Relaxed point defects in AlGa2N3 (I-4m2)

Each is one defect in a periodic cell, named by the atoms that it adds and removes. Nearby atoms may have rearranged, and its site needn't be the most stable one. Unless it was free, the lattice is the bulk crystal's, which may come from another functional.

One N vacancy (Al13Ga26N38, charge +3), relaxed in r2SCAN:
77
Lattice="-7.882 1.5764 -6.6699 -1.5764 -7.882 -6.6699 -7.882 1.5764 6.6699" pbc="T T T"
Ga -6.298 -6.328 -8.872
Ga -9.458 -2.846 -8.642
N -7.869 -6.306 -7.706
N -4.734 -6.306 -7.725
N -11.048 -3.156 -7.707
N -7.865 -3.149 -7.708
Al -14.15 -4.75 -6.712
Al -4.765 -4.711 -6.712
Al -11.027 -4.734 -6.649
Al -7.889 -4.727 -6.65
Al -11.047 -1.549 -6.634
Al -7.862 -1.542 -6.63
N -15.757 -4.748 -5.636
N -12.609 -4.733 -5.624
N -9.458 -4.73 -5.62
N -6.307 -4.728 -5.626
N -3.159 -4.715 -5.637
N -12.621 -1.575 -5.614
N -9.456 -1.573 -5.618
N -6.295 -1.575 -5.612
N -9.457 1.565 -5.635
Ga -3.462 -6.304 -4.7
Ga -15.455 -3.157 -4.7
Ga -6.353 -6.301 -4.482
Ga -12.568 -3.158 -4.482
Ga -9.458 -3.156 -4.471
Ga -6.307 -3.155 -4.473
Ga -3.179 -3.145 -4.467
Ga -12.61 -0.001 -4.461
Ga -9.475 -0.008 -4.47
Ga -6.279 -0.013 -4.469
N -1.576 -3.167 -3.354
N -7.879 0.011 -3.354
N -7.886 -6.307 -3.329
N -4.719 -6.309 -3.32
N -14.201 -3.153 -3.318
N -11.034 -3.154 -3.33
N -7.882 -3.157 -3.342
N -4.734 -3.158 -3.335
N -14.189 0.004 -3.337
N -11.03 -0.004 -3.337
N -4.725 -0.001 -3.336
Ga -11.032 -4.729 -2.201
Ga -7.885 -4.731 -2.201
Ga -4.739 -4.712 -2.202
Ga -14.176 -1.55 -2.205
Ga -11.033 -1.578 -2.199
Ga -7.884 -1.622 -2.19
Ga -4.729 -1.579 -2.21
Ga -1.571 -1.533 -2.19
Ga -14.187 1.577 -2.198
Ga -11.043 1.551 -2.203
Ga -7.882 1.267 -1.973
N -9.459 -4.731 -1.051
N -6.301 -4.732 -1.054
N -12.615 -1.567 -1.061
N -6.303 -1.567 -1.058
N -3.153 -1.59 -1.059
N -12.605 1.564 -1.061
N -9.458 -1.579 -1.048
N -15.762 1.577 -1.047
N -9.472 1.57 -1.037
Al -9.454 -6.3 -0.021
Al -9.462 -3.161 -0.022
Al -6.275 -3.141 -0.038
Al -12.61 -0.002 -0.001
Al -9.476 -0.038 0.04
Al -6.291 -0.031 0.037
Al -3.182 -0.015 -0.04
N -7.883 -3.142 1.036
N -11.043 -0.008 1.059
N -7.882 -0.005 1.052
N -4.717 -0.003 1.056
Ga -7.861 -1.569 2.199
Ga -11.034 1.573 2.196
Ga -7.884 1.578 2.2
N -9.459 1.578 3.328

One N vacancy (Al13Ga26N38, charge -3), loosely relaxed in r2SCAN:
77
Lattice="-7.882 1.5764 -6.6699 -1.5764 -7.882 -6.6699 -7.882 1.5764 6.6699" pbc="T T T"
Al -9.461 -6.286 -13.296
Ga -10.96 -4.751 -10.837
Ga -9.479 -6.227 -9.176
Ga -9.438 -3.234 -9.172
Ga -6.324 -6.297 -8.87
N -7.902 -6.306 -7.735
N -4.729 -6.31 -7.711
N -11.017 -3.152 -7.732
N -7.891 -3.144 -7.723
Al -14.199 -4.717 -6.651
Al -11.015 -4.731 -6.717
Al -7.9 -4.728 -6.717
Al -11.015 -1.59 -6.7
Al -7.892 -1.585 -6.689
Al -4.715 -4.747 -6.649
N -3.153 -4.753 -5.609
N -15.762 -4.713 -5.613
N -12.594 -4.728 -5.64
N -9.458 -4.729 -5.633
N -6.321 -4.734 -5.64
N -12.59 -1.574 -5.635
N -9.46 -1.584 -5.635
N -6.306 -1.586 -5.635
N -9.468 1.583 -5.618
Ga -6.358 -6.307 -4.486
Ga -12.556 -3.154 -4.486
Ga -9.431 -3.156 -4.486
Ga -6.301 -3.161 -4.482
Ga -3.139 -3.173 -4.476
Ga -12.61 -0.001 -4.475
Ga -9.453 0.009 -4.477
Ga -6.322 0.015 -4.478
Ga -15.835 -3.139 -4.171
N -1.573 -3.003 -3.37
N -7.885 -0.155 -3.369
N -7.933 -6.324 -3.336
N -4.888 -6.303 -3.303
N -14.027 -3.158 -3.303
N -7.869 -3.208 -3.336
N -4.729 -3.151 -3.339
N -10.982 -3.137 -3.334
N -14.181 0.002 -3.331
N -11.039 -0.003 -3.33
N -4.731 -0.005 -3.34
Ga -7.882 -4.76 -2.184
Ga -11.034 -4.702 -2.185
Ga -4.712 -4.741 -2.198
Ga -14.195 -1.591 -2.192
Ga -11.027 -1.573 -2.186
Ga -7.879 -1.631 -2.187
Ga -4.729 -1.578 -2.2
Ga -1.577 -1.526 -2.189
Ga -14.195 1.572 -2.187
Ga -11.025 1.591 -2.19
N -9.445 1.567 -1.053
N -9.458 -4.73 -1.04
N -6.306 -4.727 -1.038
N -12.597 -1.579 -1.03
N -9.454 -1.596 -1.031
N -6.299 -1.592 -1.041
N -3.158 -1.563 -1.042
N -15.768 1.594 -1.032
N -12.624 1.574 -1.032
Al -9.454 -3.175 0.047
Al -6.312 -3.168 0.024
Al -12.611 -0.002 0.002
Al -9.447 0.008 -0.019
Al -6.324 0.013 -0.031
Al -3.145 0.014 0.022
N -11.034 0.003 1.035
N -7.879 0.006 1.035
N -4.749 -0.004 1.035
N -7.87 -3.162 1.055
Ga -7.886 -1.586 2.194
Ga -11.041 1.58 2.186
Ga -7.909 1.579 2.183
N -9.472 1.628 3.332

One N vacancy (Al13Ga26N38, charge +1), loosely relaxed in r2SCAN:
77
Lattice="-7.882 1.5764 -6.6699 -1.5764 -7.882 -6.6699 -7.882 1.5764 6.6699" pbc="T T T"
Ga -6.299 -6.315 -8.867
Ga -9.458 -3.14 -8.852
N -7.885 -6.296 -7.727
N -4.728 -6.308 -7.719
N -11.031 -3.166 -7.729
N -7.885 -3.165 -7.73
Al -14.183 -4.726 -6.674
Al -11.035 -4.732 -6.66
Al -7.882 -4.73 -6.66
Al -4.734 -4.734 -6.672
Al -11.031 -1.575 -6.669
Al -7.885 -1.573 -6.67
N -15.774 -4.728 -5.615
N -12.614 -4.732 -5.622
N -9.458 -4.732 -5.62
N -6.303 -4.729 -5.621
N -3.142 -4.734 -5.614
N -12.612 -1.581 -5.627
N -9.458 -1.579 -5.623
N -6.307 -1.58 -5.628
N -9.446 1.578 -5.613
Ga -6.303 -6.305 -4.479
Ga -3.168 -6.307 -4.49
Ga -15.748 -3.155 -4.49
Ga -12.614 -3.155 -4.48
Ga -9.465 -3.154 -4.471
Ga -6.309 -3.151 -4.472
Ga -3.158 -3.147 -4.475
Ga -12.611 -0.002 -4.478
Ga -9.465 -0.008 -4.474
Ga -6.298 -0.009 -4.477
N -7.871 -6.303 -3.335
N -4.707 -6.309 -3.33
N -14.209 -3.155 -3.329
N -11.046 -3.157 -3.336
N -4.729 -3.151 -3.336
N -1.575 -3.176 -3.342
N -7.886 -3.141 -3.337
N -14.185 -0.001 -3.336
N -11.036 -0.002 -3.337
N -7.881 0.02 -3.343
N -4.728 -0.003 -3.337
Ga -11.035 -4.735 -2.201
Ga -7.882 -4.723 -2.202
Ga -4.734 -4.724 -2.199
Ga -14.18 -1.573 -2.197
Ga -11.037 -1.58 -2.2
Ga -7.881 -1.574 -2.192
Ga -4.729 -1.577 -2.194
Ga -1.575 -1.581 -2.193
Ga -14.184 1.578 -2.2
Ga -11.042 1.568 -2.196
Ga -7.88 1.558 -2.183
N -9.458 -4.73 -1.053
N -6.305 -4.729 -1.051
N -9.459 -1.575 -1.051
N -15.762 1.573 -1.051
N -9.453 1.586 -1.06
N -12.61 -1.582 -1.046
N -6.309 -1.577 -1.044
N -3.148 -1.579 -1.045
N -12.612 1.578 -1.045
Al -9.459 -3.154 -0.012
Al -6.303 -3.157 -0.002
Al -12.611 -0.002 -0.003
Al -9.453 -0.006 0
Al -6.307 -0.004 0.003
Al -3.155 0.002 -0.003
N -11.031 0 1.042
N -7.881 0 1.048
N -4.726 0.003 1.045
N -7.894 -3.158 1.058
Ga -7.873 -1.571 2.196
Ga -11.031 1.571 2.197
Ga -7.877 1.575 2.201
N -9.455 1.564 3.334
Al -7.881 1.576 6.658

One N vacancy (Al13Ga26N38, charge -1), loosely relaxed in r2SCAN:
77
Lattice="-7.882 1.5764 -6.6699 -1.5764 -7.882 -6.6699 -7.882 1.5764 6.6699" pbc="T T T"
Al -9.45 -6.296 -13.304
Ga -9.246 -6.281 -9.051
Ga -9.67 -3.182 -9.049
Ga -6.271 -6.333 -8.853
N -7.983 -3.194 -7.828
N -7.823 -6.347 -7.681
N -4.701 -6.31 -7.7
N -11.094 -3.114 -7.681
Al -14.172 -4.743 -6.684
Al -11.014 -4.72 -6.712
Al -7.902 -4.74 -6.712
Al -4.743 -4.72 -6.684
Al -7.921 -1.611 -6.727
Al -11.047 -1.555 -6.649
N -15.732 -4.798 -5.659
N -3.183 -4.664 -5.658
N -6.319 -1.622 -5.681
N -12.59 -4.736 -5.646
N -9.458 -4.73 -5.637
N -6.326 -4.723 -5.647
N -12.622 -1.572 -5.599
N -9.46 -1.569 -5.627
N -9.41 1.672 -5.511
Ga -6.335 -6.295 -4.482
Ga -12.583 -3.163 -4.481
Ga -9.444 -3.155 -4.483
Ga -6.309 -3.162 -4.486
Ga -3.158 -3.099 -4.503
Ga -6.298 -0.057 -4.504
Ga -9.436 0.015 -4.461
Ga -12.611 -0.001 -4.447
Ga -3.109 -6.09 -4.292
Ga -15.808 -3.37 -4.294
N -1.599 -3.059 -3.353
N -7.858 -0.098 -3.356
N -7.909 -6.309 -3.336
N -4.807 -6.279 -3.318
N -14.111 -3.183 -3.316
N -11.008 -3.154 -3.337
N -7.875 -3.182 -3.338
N -4.734 -3.129 -3.339
N -14.2 0.003 -3.332
N -11.022 -0.005 -3.331
N -4.723 -0.027 -3.34
Ga -11.021 -4.72 -2.189
Ga -7.894 -4.744 -2.189
Ga -4.765 -4.706 -2.183
Ga -14.216 -1.594 -2.222
Ga -11.027 -1.582 -2.196
Ga -7.872 -1.616 -2.185
Ga -4.729 -1.577 -2.162
Ga -1.586 -1.539 -2.184
Ga -14.195 1.579 -2.194
Ga -11.003 1.592 -2.22
N -9.353 1.615 -1.156
N -12.626 -1.576 -1.073
N -12.594 1.573 -1.075
N -9.458 -4.731 -1.032
N -6.333 -4.728 -1.029
N -9.445 -1.59 -1.039
N -6.315 -1.617 -1.003
N -3.144 -1.538 -1.002
N -15.777 1.586 -1.037
Al -9.419 0.03 -0.058
Al -9.465 -3.165 0.036
Al -12.611 -0.001 -0.038
Al -6.292 -0.024 0.021
Al -6.344 -3.194 0.07
Al -3.114 0.039 0.071
N -11.02 0.041 0.988
N -7.88 -0.009 1.041
N -4.718 -0.006 1.072
N -7.929 -3.249 1.159
Ga -7.905 -1.591 2.209
Ga -11.031 1.583 2.182
Ga -7.894 1.576 2.186
N -9.464 1.601 3.33

One N vacancy (Al13Ga26N38, charge +2, atomic moments summing to 0.5 μB), relaxed in r2SCAN:
77
Lattice="-7.882 1.5764 -6.6699 -1.5764 -7.882 -6.6699 -7.882 1.5764 6.6699" pbc="T T T"
Ga -6.297 -6.321 -8.869
Ga -9.459 -3 -8.753
N -7.876 -6.3 -7.716
N -4.731 -6.307 -7.722
N -11.043 -3.161 -7.717
N -7.874 -3.158 -7.718
Al -14.168 -4.736 -6.69
Al -11.033 -4.732 -6.653
Al -7.885 -4.728 -6.653
Al -4.749 -4.724 -6.691
Al -11.037 -1.561 -6.653
Al -7.875 -1.558 -6.652
N -15.767 -4.739 -5.625
N -12.612 -4.732 -5.621
N -9.459 -4.731 -5.62
N -6.305 -4.729 -5.623
N -3.15 -4.723 -5.626
N -12.615 -1.579 -5.621
N -9.457 -1.576 -5.621
N -6.302 -1.579 -5.621
N -9.45 1.569 -5.624
Ga -3.303 -6.305 -4.588
Ga -15.614 -3.156 -4.586
Ga -6.323 -6.305 -4.484
Ga -12.593 -3.156 -4.481
Ga -9.462 -3.154 -4.471
Ga -6.307 -3.153 -4.473
Ga -3.168 -3.143 -4.474
Ga -12.61 -0.001 -4.471
Ga -9.469 -0.01 -4.472
Ga -6.288 -0.013 -4.474
N -7.875 -6.305 -3.334
N -4.715 -6.31 -3.324
N -14.202 -3.153 -3.322
N -11.041 -3.155 -3.333
N -4.73 -3.154 -3.336
N -1.576 -3.167 -3.35
N -7.884 -3.149 -3.34
N -14.186 0.001 -3.337
N -11.033 -0.003 -3.337
N -7.879 0.013 -3.349
N -4.727 -0.002 -3.336
Ga -11.034 -4.732 -2.201
Ga -7.882 -4.727 -2.202
Ga -4.739 -4.718 -2.201
Ga -14.177 -1.561 -2.199
Ga -11.035 -1.579 -2.2
Ga -7.883 -1.598 -2.19
Ga -4.729 -1.578 -2.201
Ga -1.573 -1.558 -2.19
Ga -14.185 1.577 -2.2
Ga -11.045 1.558 -2.198
Ga -7.883 1.424 -2.083
N -9.458 -4.731 -1.052
N -6.304 -4.731 -1.052
N -12.611 -1.575 -1.053
N -9.459 -1.578 -1.05
N -6.307 -1.574 -1.051
N -3.15 -1.582 -1.051
N -15.762 1.575 -1.05
N -12.611 1.572 -1.052
N -9.466 1.579 -1.046
Al -9.455 -6.304 -0.018
Al -9.46 -3.157 -0.018
Al -6.289 -3.151 -0.018
Al -12.611 -0.002 -0.002
Al -9.463 -0.022 0.018
Al -6.302 -0.018 0.017
Al -3.168 -0.005 -0.019
N -7.889 -3.149 1.047
N -11.037 -0.002 1.049
N -7.882 -0.003 1.05
N -4.724 -0.001 1.049
Ga -7.867 -1.568 2.197
Ga -11.033 1.572 2.197
Ga -7.879 1.576 2.2
N -9.456 1.571 3.331

One N vacancy (Al13Ga26N38, charge -2, atomic moments summing to 0.6 μB), loosely relaxed in r2SCAN:
77
Lattice="-7.882 1.5764 -6.6699 -1.5764 -7.882 -6.6699 -7.882 1.5764 6.6699" pbc="T T T"
Al -9.468 -6.286 -13.298
Ga -10.979 -4.852 -10.9
Ga -9.582 -6.249 -9.111
Ga -9.336 -3.213 -9.109
Ga -6.324 -6.289 -8.877
N -7.939 -6.283 -7.78
N -10.98 -3.177 -7.778
N -4.735 -6.31 -7.714
N -7.858 -3.131 -7.709
Al -11.019 -4.738 -6.713
Al -7.897 -4.721 -6.714
Al -11.006 -1.603 -6.72
Al -7.88 -1.574 -6.675
Al -4.706 -4.758 -6.632
Al -14.209 -4.704 -6.634
N -12.581 -1.581 -5.65
N -3.131 -4.794 -5.565
N -15.784 -4.671 -5.569
N -12.596 -4.723 -5.637
N -9.458 -4.73 -5.636
N -6.32 -4.738 -5.638
N -9.46 -1.595 -5.639
N -6.305 -1.572 -5.617
N -9.485 1.555 -5.634
Ga -9.477 -6.298 -4.486
Ga -6.35 -6.31 -4.487
Ga -12.565 -3.151 -4.486
Ga -9.438 -3.161 -4.485
Ga -6.306 -3.16 -4.481
Ga -3.137 -3.182 -4.462
Ga -12.611 -0.002 -4.492
Ga -9.467 -0.015 -4.485
Ga -6.323 0.024 -4.464
Ga -15.819 -3.036 -4.232
N -1.56 -3.035 -3.361
N -7.897 -0.122 -3.362
N -7.921 -6.319 -3.334
N -4.855 -6.318 -3.311
N -7.875 -3.196 -3.336
N -4.733 -3.158 -3.34
N -14.061 -3.144 -3.312
N -10.994 -3.142 -3.334
N -14.171 0.003 -3.331
N -11.049 -0.005 -3.332
N -4.727 0.003 -3.341
Ga -7.882 -4.753 -2.186
Ga -11.035 -4.709 -2.186
Ga -4.712 -4.748 -2.206
Ga -14.162 -1.582 -2.178
Ga -11.026 -1.577 -2.186
Ga -7.884 -1.621 -2.189
Ga -4.729 -1.577 -2.212
Ga -1.574 -1.534 -2.19
Ga -14.195 1.575 -2.186
Ga -11.057 1.579 -2.177
N -6.299 -1.581 -1.056
N -3.159 -1.575 -1.057
N -9.458 -4.73 -1.038
N -6.301 -4.727 -1.043
N -12.58 -1.585 -1.011
N -9.458 -1.598 -1.029
N -15.764 1.596 -1.03
N -12.639 1.58 -1.013
N -9.48 1.553 -1.037
Al -6.334 0.025 -0.05
Al -9.448 -3.175 0.043
Al -6.298 -3.155 0.003
Al -12.61 -0.002 0.02
Al -9.458 -0.005 -0.004
Al -3.159 0 0.001
N -7.854 -3.133 1.038
N -7.879 0.016 1.031
N -4.757 0.002 1.02
N -11.034 -0.01 1.054
Ga -7.871 -1.563 2.187
Ga -11.035 1.58 2.188
N -9.465 1.617 3.332

One Ga vacancy (Al13Ga25N39, charge -3), relaxed in r2SCAN:
77
Lattice="-7.882 1.5764 -6.6699 -1.5764 -7.882 -6.6699 -7.882 1.5764 6.6699" pbc="T T T"
Al -9.459 -6.304 -13.328
N -9.46 -4.628 -10.086
Ga -9.459 -3.214 -8.89
Ga -6.379 -6.305 -8.842
N -4.708 -6.304 -7.727
N -11.041 -3.148 -7.718
N -7.884 -3.147 -7.714
N -7.76 -6.305 -7.614
Al -11.031 -4.763 -6.7
Al -7.887 -4.764 -6.699
Al -14.186 -4.736 -6.669
Al -4.736 -4.73 -6.678
Al -11.037 -1.58 -6.681
Al -7.885 -1.58 -6.669
N -15.758 -4.727 -5.635
N -12.623 -4.704 -5.605
N -9.459 -4.718 -5.62
N -6.294 -4.706 -5.606
N -3.165 -4.718 -5.648
N -12.611 -1.575 -5.626
N -9.474 -1.585 -5.647
N -6.294 -1.585 -5.648
N -9.465 1.576 -5.635
Ga -9.458 -6.304 -4.5
Ga -6.299 -6.306 -4.49
Ga -3.152 -3.165 -4.471
Ga -12.62 -3.149 -4.464
Ga -9.447 -3.147 -4.482
Ga -6.307 -3.138 -4.471
Ga -12.603 -0.001 -4.464
Ga -3.113 -6.312 -4.447
Ga -15.805 -3.16 -4.445
Ga -9.418 0.01 -4.445
Ga -6.346 0.01 -4.447
N -7.881 -0.098 -3.416
N -7.886 -6.313 -3.344
N -4.736 -6.308 -3.346
N -7.881 -3.172 -3.328
N -4.729 -3.151 -3.324
N -14.187 -3.149 -3.337
N -11.028 -3.145 -3.337
N -1.578 -3.13 -3.328
N -14.195 -0.006 -3.337
N -11.036 -0.001 -3.337
N -4.722 0.005 -3.346
Ga -11.035 -4.723 -2.199
Ga -7.878 -4.733 -2.203
Ga -4.72 -4.744 -2.203
Ga -14.202 -1.586 -2.196
Ga -11.021 -1.564 -2.196
Ga -4.739 -1.559 -2.203
Ga -1.581 -1.569 -2.203
Ga -7.881 -1.513 -2.219
Ga -14.188 1.573 -2.199
Ga -10.962 1.578 -2.172
N -6.301 -4.733 -1.051
N -12.612 -1.575 -1.061
N -3.157 -1.569 -1.051
N -12.634 1.577 -1.057
N -9.451 -4.731 -1.048
N -9.457 -1.58 -1.044
N -6.299 -1.578 -1.048
N -15.772 1.582 -1.049
N -9.581 1.578 -0.944
Al -9.455 -3.146 0.001
Al -6.304 -3.145 -0.011
Al -12.605 0.004 -0.008
Al -9.454 0.038 -0.029
Al -6.309 0.037 -0.03
Al -3.155 0.01 0.001
N -7.866 -3.142 1.023
N -11.047 -0.02 1.064
N -7.881 -0.009 1.051
N -4.718 -0.022 1.065
Ga -7.894 -1.58 2.188
Ga -11.041 1.58 2.18
N -9.454 1.587 3.326

One Ga vacancy (Al13Ga25N39, charge -2, atomic moments summing to 0.7 μB), relaxed in r2SCAN:
77
Lattice="-7.882 1.5764 -6.6699 -1.5764 -7.882 -6.6699 -7.882 1.5764 6.6699" pbc="T T T"
Al -9.458 -6.304 -13.337
N -9.478 -4.633 -10.096
Ga -6.372 -6.312 -8.858
Ga -9.469 -3.21 -8.878
N -4.726 -6.305 -7.729
N -7.89 -3.151 -7.717
N -11.043 -3.144 -7.714
N -7.766 -6.317 -7.606
Al -14.182 -4.733 -6.673
Al -11.031 -4.735 -6.678
Al -7.9 -4.749 -6.688
Al -4.741 -4.728 -6.682
Al -11.037 -1.574 -6.673
Al -7.885 -1.579 -6.672
N -3.166 -4.716 -5.652
N -6.292 -1.586 -5.652
N -15.756 -4.729 -5.642
N -12.621 -4.709 -5.605
N -9.462 -4.717 -5.609
N -6.304 -4.716 -5.616
N -12.611 -1.575 -5.619
N -9.468 -1.577 -5.636
Ga -9.459 -6.304 -4.485
Ga -6.303 -6.304 -4.484
Ga -3.137 -6.309 -4.471
Ga -15.799 -3.172 -4.454
Ga -3.151 -3.162 -4.478
Ga -12.622 -3.149 -4.46
Ga -9.449 -3.142 -4.473
Ga -6.307 -3.141 -4.478
Ga -12.601 -0.001 -4.461
Ga -9.423 0.022 -4.454
Ga -6.323 0.005 -4.47
N -7.864 -0.091 -3.424
N -7.883 -6.306 -3.338
N -4.735 -6.302 -3.347
N -14.196 -3.153 -3.336
N -7.877 -3.155 -3.329
N -4.729 -3.151 -3.335
N -11.031 -3.145 -3.334
N -1.581 -3.148 -3.329
N -14.192 -0.005 -3.334
N -11.027 0.003 -3.336
N -4.724 -0.001 -3.347
Ga -11.04 -4.725 -2.199
Ga -7.877 -4.724 -2.201
Ga -4.722 -4.735 -2.204
Ga -14.202 -1.585 -2.196
Ga -11.021 -1.565 -2.196
Ga -4.737 -1.567 -2.204
Ga -1.581 -1.578 -2.201
Ga -7.872 -1.515 -2.209
Ga -14.183 1.574 -2.199
Ga -10.97 1.585 -2.189
N -9.455 -4.729 -1.052
N -6.3 -4.731 -1.052
N -12.611 -1.575 -1.063
N -3.159 -1.572 -1.052
N -15.767 1.579 -1.052
N -12.615 1.578 -1.059
N -9.451 -1.575 -1.047
N -6.298 -1.582 -1.043
N -9.575 1.592 -0.937
Al -6.304 -3.152 -0.003
Al -9.456 -3.147 -0.002
Al -12.6 0.001 -0.012
Al -9.44 0.023 -0.018
Al -6.309 0.01 -0.008
Al -3.159 0.006 -0.003
N -7.873 -3.15 1.034
N -1.584 0.002 1.028
N -11.036 -0.01 1.053
N -7.879 -0.01 1.061
N -4.719 -0.017 1.066
Ga -7.891 -1.585 2.197
Ga -11.038 1.578 2.186
N -9.457 1.58 3.331

One Al vacancy (Al12Ga26N39, charge -3), relaxed in r2SCAN:
77
Lattice="-7.882 1.5764 -6.6699 -1.5764 -7.882 -6.6699 -7.882 1.5764 6.6699" pbc="T T T"
N -9.457 -4.725 -10.013
Ga -6.301 -6.306 -8.881
Ga -9.442 -3.151 -8.881
N -7.891 -6.322 -7.725
N -4.744 -6.307 -7.722
N -7.88 -3.204 -7.71
N -11.02 -3.148 -7.721
Al -7.874 -4.755 -6.667
Al -14.19 -4.731 -6.654
Al -11.01 -4.723 -6.674
Al -4.722 -4.744 -6.67
Al -11.021 -1.571 -6.671
Al -7.882 -1.574 -6.688
N -12.561 -4.729 -5.632
N -9.443 -4.74 -5.616
N -6.299 -4.745 -5.621
N -3.157 -4.717 -5.626
N -12.61 -1.578 -5.641
N -9.458 -1.593 -5.619
N -6.301 -1.591 -5.626
N -15.574 -4.732 -5.517
N -9.647 1.577 -5.517
Ga -6.302 -6.322 -4.46
Ga -3.143 -6.345 -4.517
Ga -15.769 -3.194 -4.517
Ga -12.621 -3.154 -4.479
Ga -9.459 -3.151 -4.461
Ga -6.303 -3.151 -4.481
Ga -3.154 -3.157 -4.481
Ga -12.6 -0.001 -4.479
Ga -9.453 0.039 -4.517
Ga -6.314 0.037 -4.518
N -1.595 -3.16 -3.356
N -11.054 -3.145 -3.354
N -7.862 -3.147 -3.356
N -14.167 -0.01 -3.354
N -7.875 -6.308 -3.328
N -4.735 -6.288 -3.315
N -4.729 -3.154 -3.336
N -14.178 -3.135 -3.318
N -11.043 -0.021 -3.317
N -7.883 -0.007 -3.344
N -4.723 -0.02 -3.316
Ga -10.994 -4.736 -2.154
Ga -7.919 -4.739 -2.154
Ga -4.732 -4.728 -2.19
Ga -14.188 -1.567 -2.192
Ga -11.034 -1.589 -2.192
Ga -7.897 -1.58 -2.211
Ga -4.726 -1.58 -2.19
Ga -1.537 -1.569 -2.154
Ga -14.227 1.581 -2.154
Ga -11.038 1.574 -2.211
Ga -7.882 1.575 -2.227
N -9.456 -4.541 -1.154
N -15.765 1.387 -1.154
N -6.319 -1.583 -1.051
N -12.596 1.575 -1.053
N -9.449 1.59 -1.055
N -6.292 -4.726 -1.046
N -12.611 -1.578 -1.03
N -3.165 -1.582 -1.046
N -9.46 -1.528 -1.04
Al -9.458 -3.157 -0.017
Al -6.318 -3.16 0
Al -12.618 0.012 -0.001
Al -9.465 0.023 0.003
Al -6.329 -0.009 -0.004
Al -3.149 0 0.016
N -11.041 0.013 1.049
N -4.778 -0.003 1.038
N -7.881 -3.139 1.051
N -7.896 0.007 1.054
Ga -7.88 -1.582 2.21
Ga -11.037 1.59 2.21
Ga -7.881 1.575 2.226
N -9.464 1.576 3.342

One Al vacancy (Al12Ga26N39, charge -2, atomic moments summing to 0.7 μB), relaxed in r2SCAN:
77
Lattice="-7.882 1.5764 -6.6699 -1.5764 -7.882 -6.6699 -7.882 1.5764 6.6699" pbc="T T T"
N -9.456 -4.726 -10.016
Ga -6.309 -6.306 -8.881
Ga -9.444 -3.153 -8.879
N -7.883 -0.193 -7.819
N -7.891 -6.322 -7.725
N -4.748 -6.306 -7.723
N -7.879 -3.2 -7.714
N -11.02 -3.149 -7.722
Al -7.874 -4.754 -6.668
Al -14.171 -4.73 -6.667
Al -11.01 -4.723 -6.674
Al -4.726 -4.739 -6.672
Al -11.025 -1.574 -6.669
Al -7.88 -1.593 -6.674
N -12.565 -4.728 -5.627
N -9.444 -4.74 -5.615
N -6.3 -4.745 -5.62
N -3.158 -4.714 -5.623
N -12.61 -1.578 -5.634
N -9.457 -1.595 -5.619
N -6.3 -1.594 -5.623
N -15.572 -4.732 -5.523
Ga -6.303 -6.321 -4.462
Ga -3.139 -6.327 -4.512
Ga -15.772 -3.177 -4.512
Ga -12.615 -3.154 -4.476
Ga -9.459 -3.156 -4.461
Ga -6.304 -3.158 -4.476
Ga -3.155 -3.15 -4.476
Ga -12.605 -0.001 -4.477
Ga -9.448 0.022 -4.514
Ga -6.318 0.02 -4.512
N -7.877 -6.308 -3.326
N -4.729 -6.294 -3.325
N -7.869 -3.154 -3.346
N -4.729 -3.154 -3.336
N -1.59 -3.156 -3.348
N -14.182 -3.142 -3.328
N -11.045 -3.15 -3.342
N -14.174 -0.006 -3.343
N -11.037 -0.013 -3.33
N -7.883 -0.006 -3.347
N -4.728 -0.014 -3.324
Ga -11.014 -4.74 -2.159
Ga -7.901 -4.744 -2.159
Ga -4.725 -4.729 -2.195
Ga -14.188 -1.573 -2.195
Ga -11.034 -1.581 -2.195
Ga -7.895 -1.579 -2.209
Ga -4.733 -1.58 -2.195
Ga -1.555 -1.566 -2.16
Ga -14.208 1.584 -2.159
Ga -11.031 1.574 -2.211
Ga -7.882 1.575 -2.224
N -9.458 -4.54 -1.147
N -6.319 -1.583 -1.051
N -12.592 1.576 -1.053
N -9.448 1.589 -1.055
N -6.289 -4.726 -1.047
N -12.611 -1.577 -1.037
N -3.169 -1.583 -1.049
N -9.461 -1.533 -1.043
Al -6.314 -3.158 0.002
Al -9.459 -3.137 -0.001
Al -12.615 0.009 -0.002
Al -9.465 0.023 0.002
Al -6.329 -0.009 -0.003
Al -3.168 -0.002 0.001
N -4.773 -0.004 1.042
N -7.882 -3.137 1.052
N -11.04 0.013 1.05
N -7.896 0.007 1.054
N -1.763 0.002 1.142
Ga -7.88 -1.576 2.21
Ga -11.036 1.589 2.208
Ga -7.881 1.575 2.222
N -9.462 1.576 3.345
